Relaxed surfaces of TlTiSbO6 (P312)

Miller indices refer to the conventional cell with roughly a = 5.2 Å, c = 4.7 Å. A slab's termination, or an adsorbate's site, needn't be the most stable one. Unless it was free, the lattice is the bulk crystal's, which may come from another functional.

A (0001) slab (60 O, 10 Sb, 10 Ti and 10 Tl atoms), relaxed in r2SCAN with the first 32 atoms held:
90
Lattice="5.209 0 0 0 9.0222 0 0 0 38.1946" pbc="T T F"
O 0.936 1.644 15.458
O 3.561 2.878 15.458
O 0.712 4.499 15.458
O 3.54 6.156 15.458
O 0.956 7.39 15.458
O 3.317 9.01 15.458
Tl 0 0 16.748
Tl 2.604 4.511 16.748
O 4.273 1.644 18.038
O 1.648 2.878 18.038
O 4.497 4.499 18.038
O 1.669 6.156 18.038
O 4.253 7.39 18.038
O 1.892 9.01 18.038
Sb 2.604 1.504 19.097
Ti 0 3.007 19.097
Sb 0 6.015 19.097
Ti 2.604 7.518 19.097
O 0.936 1.644 20.156
O 3.561 2.878 20.156
O 0.712 4.499 20.156
O 3.54 6.156 20.156
O 0.956 7.39 20.156
O 3.317 9.01 20.156
Tl 0 0 21.447
Tl 2.604 4.511 21.447
O 4.273 1.644 22.737
O 1.648 2.878 22.737
O 4.497 4.499 22.737
O 1.669 6.156 22.737
O 4.253 7.39 22.737
O 1.892 9.01 22.737
Tl 0.029 0.057 8.299
O 4.125 1.793 8.46
O 4.214 7.272 8.499
O 2.093 9.015 8.482
O 1.519 2.72 8.579
O 4.575 4.523 8.588
O 1.625 6.32 8.593
Ti 0.006 3.129 9.524
Sb 2.571 1.552 9.716
Sb 0.03 5.986 9.654
Ti 2.581 7.414 9.684
O 3.41 0.001 10.609
O 0.839 1.47 10.651
O 3.548 2.899 10.729
O 0.772 4.509 10.748
O 3.566 6.148 10.724
O 0.896 7.483 10.686
Tl 2.618 4.486 12.03
Tl 5.19 0.016 12.094
O 4.262 1.659 13.343
O 1.637 2.859 13.328
O 4.493 4.501 13.336
O 1.67 6.157 13.328
O 4.253 7.389 13.336
O 1.919 9.008 13.332
Sb 2.602 1.504 14.405
Ti 0.001 3.011 14.394
Sb 0.002 6.014 14.394
Ti 2.601 7.515 14.4
Sb 2.603 1.503 23.801
Ti 0.004 3.004 23.794
Sb 0.003 6.015 23.79
Ti 2.603 7.522 23.801
O 0.935 1.646 24.867
O 3.56 2.877 24.859
O 0.685 4.497 24.863
O 3.552 6.17 24.851
O 0.968 7.37 24.866
O 3.32 9.012 24.859
Tl 2.624 4.528 26.1
Tl 5.195 8.997 26.165
O 1.832 9.02 27.447
O 4.247 1.637 27.47
O 1.708 2.972 27.509
O 1.765 5.981 27.543
O 4.265 7.41 27.466
O 4.403 4.512 27.585
Sb 2.574 1.475 28.54
Ti 0.023 2.903 28.511
Sb 0.033 6.064 28.479
Ti 2.599 7.641 28.671
O 3.239 0.012 29.607
O 0.979 1.809 29.602
O 1.086 7.231 29.615
O 3.599 2.761 29.695
O 0.511 4.504 29.712
O 3.688 6.304 29.735
Tl 2.576 4.568 29.896
